Relaxed structures: Pm-3m KMgF3(110) on I41/a SrAu2O4(110)

4 cells of KMgF3(110) on 2 of SrAu2O4(110), with [1-1-1] along [1-11]; the film is strained by +2.9% and −1.9% in the plane and −0.2% along its normal. The learned potential PET-MAD placed the film on the substrate, for up to three pairs of terminations. DFT then relaxed up to 6 Å on each side of the interface, with the rest of the substrate held and the rest of the film rigid, and the same atoms of each slab alone.

The interface (36 Au, 84 F, 28 K, 28 Mg, 72 O and 18 Sr atoms), relaxed in r2SCAN+rVV10:
266
Lattice="6.7145 0 0 -2.0689 13.2686 0 0 0 53.76" pbc="T T F"
Au 0.878 2.784 6.961
Au -0.156 9.419 6.961
O 2.273 1.51 7.281
O 1.238 8.145 7.281
O 5.891 2.565 7.707
O 4.857 9.199 7.707
Sr 5.562 6.555 8.111
Sr 4.528 13.19 8.111
O 4.19 0.117 8.343
O 3.156 6.751 8.343
O 4.472 4.502 8.763
O 3.438 11.136 8.763
Au 3.2 1.682 9.035
Au 2.166 8.316 9.035
Au 2.604 4.982 9.071
Au 1.57 11.617 9.071
O 0.694 5.542 9.548
O -0.34 12.176 9.548
O 2.1 3.187 9.803
O 1.065 9.821 9.803
Sr 6.158 3.355 10.117
Sr 5.124 9.99 10.117
O -0.01 0.774 10.47
O -1.044 7.408 10.47
O 4.2 1.76 10.772
O 3.166 8.395 10.772
Au 1.671 0.002 11.232
Au 0.637 6.636 11.232
Au 5.03 0.007 11.273
Au 3.995 6.641 11.273
O 4.813 4.882 11.793
O 3.778 11.516 11.793
O 2.309 5.877 12.045
O 1.274 12.511 12.045
Sr 2.825 3.318 12.292
Sr 1.791 9.952 12.292
O 0.241 3.437 12.635
O -0.793 10.071 12.635
O 1.606 1.11 12.923
O 0.572 7.744 12.923
Au -0.259 1.659 13.431
Au -0.776 4.976 13.431
Au -1.293 8.293 13.431
Au -1.81 11.61 13.431
O 4.591 2.207 13.939
O 3.556 8.841 13.939
O 4.922 6.515 14.227
O 3.887 13.149 14.227
Sr 3.357 0 14.523
Sr 2.323 6.634 14.523
O 2.841 4.085 14.818
O 1.807 10.719 14.818
O 0.332 5.075 15.107
O -0.702 11.71 15.107
Au 1.161 3.317 15.614
Au 4.519 3.317 15.614
Au 0.127 9.952 15.614
Au 3.484 9.952 15.614
O 1.991 1.559 16.122
O 0.956 8.193 16.122
O 6.196 2.55 16.411
O 5.162 9.184 16.411
Sr 0 0 16.706
Sr -1.034 6.634 16.706
O 4.116 0.119 17.002
O 3.081 6.754 17.002
O 4.446 4.427 17.29
O 3.412 11.062 17.29
Au 3.099 1.659 17.798
Au 2.581 4.976 17.798
Au 2.064 8.293 17.798
Au 1.547 11.61 17.798
O 0.716 5.524 18.306
O -0.318 12.159 18.306
O 2.082 3.198 18.594
O 1.047 9.832 18.594
Sr -0.517 3.317 18.89
Sr -1.552 9.952 18.89
O 0.001 0.768 19.185
O -1.033 7.402 19.185
O 4.207 1.758 19.474
O 3.172 8.393 19.474
Au 1.679 0 19.981
Au 5.036 0 19.981
Au 0.644 6.634 19.981
Au 4.001 6.634 19.981
O 4.831 4.876 20.489
O 3.796 11.51 20.489
O 2.322 5.867 20.778
O 1.287 12.501 20.778
Sr 2.832 3.291 21.057
Sr 1.79 9.967 21.057
O 0.24 3.471 21.386
O -0.789 10.097 21.383
O 1.599 1.09 21.667
O 0.574 7.742 21.652
Au -0.259 1.69 22.146
Au -1.285 8.32 22.146
Au 5.898 4.99 22.183
Au 4.862 11.601 22.187
O 3.599 8.966 22.549
O 4.635 2.326 22.607
O 3.823 13.169 22.913
O 4.884 6.553 22.98
Sr 2.252 6.604 23.151
Sr 1.198 13.123 23.311
O 2.713 4.078 23.512
O 1.698 10.564 23.616
O 0.255 5.094 23.875
O -0.838 11.653 23.933
Au 4.376 3.357 24.344
Au 1.066 3.356 24.401
Au 3.342 9.706 24.399
Au 0.014 9.886 24.43
O 0.846 8.101 24.827
O 1.883 1.539 24.869
O 6.078 2.665 25.212
O 5.064 9.074 25.177
Sr 6.474 0.117 25.305
Sr -1.036 6.674 25.476
O 1.847 13.04 25.788
Au 3.363 1.632 26.155
O 3.489 3.678 26.156
Au 2.249 7.745 26.25
O 2.695 9.677 26.312
F 1.28 5.93 26.542
O 3.906 7.056 27.148
F -1.898 12.296 27.386
F 4.766 1.703 27.647
F 0.087 8.488 27.668
K 4.663 9.638 27.979
K 2.448 12.543 28.413
K 2.454 3.086 28.737
F 0.371 1.438 28.769
F 4.712 4.595 28.786
F 0.223 11.212 28.779
Mg 5.695 2.858 28.868
K 0.139 6.307 28.918
Mg 3.545 6.339 28.873
Mg 1.163 9.451 28.894
Mg -0.904 12.85 28.881
F 2.297 7.866 29.145
F 2.461 0.442 30.034
F 2.477 10.431 30.025
F 0.187 3.814 30.065
F 2.398 5.33 30.11
F 4.694 12.128 30.248
F 4.646 2.154 30.305
F 4.682 7.028 30.254
F 0.155 8.827 30.4
K 0.078 1.234 31.628
Mg 3.451 1.235 31.572
F 2.324 2.89 31.562
Mg 1.253 4.566 31.577
K 4.611 4.586 31.616
F 0.167 6.23 31.622
Mg -0.989 7.918 31.648
K 0.179 11.2 31.609
Mg 3.536 11.194 31.55
F 2.446 12.849 31.618
K 2.397 7.925 31.679
F 4.603 9.548 31.685
F 2.271 0.415 32.956
F 4.534 2.071 33.024
F 0.094 3.719 32.959
F 2.377 5.378 32.983
F 4.618 7.032 33.019
F 2.373 10.37 32.959
F 4.66 12.031 33.009
F 0.129 8.686 33.078
F 0.065 1.25 34.403
K 2.325 2.908 34.403
Mg 5.682 2.908 34.403
F 4.584 4.567 34.403
K 0.129 6.226 34.403
Mg 3.486 6.226 34.403
F 2.388 7.884 34.403
Mg 1.29 9.543 34.403
K 4.647 9.543 34.403
F 0.192 11.201 34.403
Mg -0.906 12.86 34.403
K 2.451 12.86 34.403
F 2.293 0.42 35.797
F 4.552 2.079 35.797
F 0.097 3.738 35.797
F 2.356 5.396 35.797
F 4.615 7.055 35.797
F 0.16 8.713 35.797
F 2.42 10.372 35.797
F 4.679 12.031 35.797
K 0.065 1.25 37.191
Mg 3.422 1.25 37.191
F 2.325 2.908 37.191
Mg 1.227 4.567 37.191
K 4.584 4.567 37.191
F 0.129 6.226 37.191
Mg -0.969 7.884 37.191
K 2.388 7.884 37.191
F 4.647 9.543 37.191
K 0.192 11.201 37.191
Mg 3.549 11.201 37.191
F 2.451 12.86 37.191
F 2.293 0.42 38.586
F 4.552 2.079 38.586
F 0.097 3.738 38.586
F 2.356 5.396 38.586
F 4.615 7.055 38.586
F 0.16 8.713 38.586
F 2.42 10.372 38.586
F 4.679 12.031 38.586
F 0.065 1.25 39.98
K 2.325 2.908 39.98
Mg 5.682 2.908 39.98
F 4.584 4.567 39.98
K 0.129 6.226 39.98
Mg 3.486 6.226 39.98
F 2.388 7.884 39.98
Mg 1.29 9.543 39.98
K 4.647 9.543 39.98
F 0.192 11.201 39.98
Mg -0.906 12.86 39.98
K 2.451 12.86 39.98
F 2.293 0.42 41.374
F 4.552 2.079 41.374
F 0.097 3.738 41.374
F 2.356 5.396 41.374
F 4.615 7.055 41.374
F 0.16 8.713 41.374
F 2.42 10.372 41.374
F 4.679 12.031 41.374
K 0.096 1.265 42.751
Mg 3.427 1.258 42.787
F 2.315 2.907 42.777
Mg 1.231 4.575 42.787
K 4.615 4.582 42.751
F 0.119 6.224 42.777
Mg -0.965 7.892 42.787
K 2.419 7.899 42.751
F 4.638 9.541 42.777
K 0.223 11.216 42.751
Mg 3.554 11.209 42.787
F 2.442 12.858 42.777
F 4.635 2.141 44.049
F 2.439 5.458 44.049
F 0.243 8.775 44.049
F 4.761 12.093 44.049
F 2.397 0.495 44.317
F 0.201 3.813 44.317
F 4.719 7.13 44.317
F 2.524 10.447 44.317
Mg 5.637 2.891 45.493
Mg 3.441 6.208 45.493
Mg 1.246 9.525 45.493
Mg -0.95 12.842 45.493
F 0.249 1.388 45.6
F 4.768 4.705 45.6
F 2.572 8.022 45.6
F 0.376 11.339 45.6
K 2.407 3.057 45.778
K 0.211 6.374 45.778
K 4.729 9.691 45.778
K 2.534 13.009 45.778
F 4.535 2.115 46.785
F 2.339 5.433 46.785
F 0.143 8.75 46.785
F 4.662 12.067 46.785

The strained slab of Pm-3m KMgF3(110) alone (84 F, 28 K and 28 Mg atoms), relaxed in r2SCAN+rVV10:
140
Lattice="6.7145 0 0 -2.0689 13.2686 0 0 0 33.6" pbc="T T F"
F 4.477 2.115 7.226
F 2.281 5.428 7.227
F 0.092 8.75 7.223
F 4.61 12.062 7.228
K 2.35 3.05 8.185
K 0.17 6.379 8.206
K 4.694 9.688 8.214
K 2.491 13.006 8.19
F 0.199 1.388 8.393
F 4.728 4.711 8.384
F 2.528 8.022 8.391
F 0.332 11.341 8.394
Mg 5.595 2.9 8.49
Mg 3.404 6.212 8.487
Mg 1.21 9.532 8.488
Mg -0.989 12.848 8.492
F 2.369 0.513 9.649
F 0.173 3.828 9.65
F 4.69 7.145 9.654
F 2.498 10.462 9.651
F 4.61 2.168 9.959
F 2.422 5.474 9.957
F 0.221 8.796 9.954
F 4.743 12.111 9.96
K 0.055 1.267 11.234
Mg 3.394 1.265 11.194
F 2.282 2.912 11.207
Mg 1.199 4.579 11.192
K 4.576 4.59 11.241
F 0.093 6.232 11.198
Mg -0.996 7.897 11.194
K 2.384 7.898 11.237
F 4.608 9.548 11.203
K 0.183 11.217 11.238
Mg 3.521 11.215 11.195
F 2.413 12.867 11.203
F 2.237 0.403 12.564
F 0.04 3.725 12.565
F 2.298 5.382 12.649
F 4.562 7.037 12.565
F 0.103 8.697 12.649
F 2.363 10.355 12.564
F 4.494 2.063 12.65
F 4.62 12.013 12.651
F 0.035 1.254 14.009
K 2.294 2.913 14.009
Mg 5.651 2.913 14.009
F 4.553 4.571 14.009
K 0.098 6.23 14.009
Mg 3.455 6.23 14.009
F 2.357 7.888 14.009
Mg 1.259 9.547 14.009
K 4.617 9.547 14.009
F 0.161 11.206 14.009
Mg -0.937 12.864 14.009
K 2.421 12.864 14.009
F 2.262 0.425 15.403
F 4.521 2.083 15.403
F 0.066 3.742 15.403
F 2.325 5.401 15.403
F 4.585 7.059 15.403
F 0.13 8.718 15.403
F 2.389 10.376 15.403
F 4.648 12.035 15.403
K 0.035 1.254 16.797
Mg 3.392 1.254 16.797
F 2.294 2.913 16.797
Mg 1.196 4.571 16.797
K 4.553 4.571 16.797
F 0.098 6.23 16.797
Mg -1 7.888 16.797
K 2.357 7.888 16.797
F 4.617 9.547 16.797
K 0.161 11.206 16.797
Mg 3.519 11.206 16.797
F 2.421 12.864 16.797
F 2.262 0.425 18.192
F 4.521 2.083 18.192
F 0.066 3.742 18.192
F 2.325 5.401 18.192
F 4.585 7.059 18.192
F 0.13 8.718 18.192
F 2.389 10.376 18.192
F 4.648 12.035 18.192
F 0.035 1.254 19.586
K 2.294 2.913 19.586
Mg 5.651 2.913 19.586
F 4.553 4.571 19.586
K 0.098 6.23 19.586
Mg 3.455 6.23 19.586
F 2.357 7.888 19.586
Mg 1.259 9.547 19.586
K 4.617 9.547 19.586
F 0.161 11.206 19.586
Mg -0.937 12.864 19.586
K 2.421 12.864 19.586
F 2.262 0.425 20.98
F 4.521 2.083 20.98
F 0.066 3.742 20.98
F 2.325 5.401 20.98
F 4.585 7.059 20.98
F 0.13 8.718 20.98
F 2.389 10.376 20.98
F 4.648 12.035 20.98
K 0.065 1.269 22.358
Mg 3.396 1.262 22.393
F 2.284 2.911 22.383
Mg 1.2 4.579 22.393
K 4.584 4.586 22.358
F 0.088 6.228 22.383
Mg -0.996 7.896 22.393
K 2.388 7.904 22.358
F 4.607 9.546 22.383
K 0.192 11.221 22.358
Mg 3.523 11.213 22.393
F 2.411 12.863 22.383
F 4.604 2.145 23.655
F 2.408 5.463 23.655
F 0.212 8.78 23.655
F 4.731 12.097 23.655
F 2.366 0.5 23.923
F 0.17 3.817 23.923
F 4.689 7.134 23.923
F 2.493 10.451 23.923
Mg 5.607 2.895 25.1
Mg 3.411 6.212 25.1
Mg 1.215 9.53 25.1
Mg -0.981 12.847 25.1
F 0.219 1.392 25.206
F 4.737 4.709 25.206
F 2.541 8.027 25.206
F 0.346 11.344 25.206
K 2.376 3.061 25.384
K 0.18 6.379 25.384
K 4.699 9.696 25.384
K 2.503 13.013 25.384
F 4.504 2.12 26.391
F 2.308 5.437 26.391
F 0.112 8.754 26.391
F 4.631 12.071 26.391
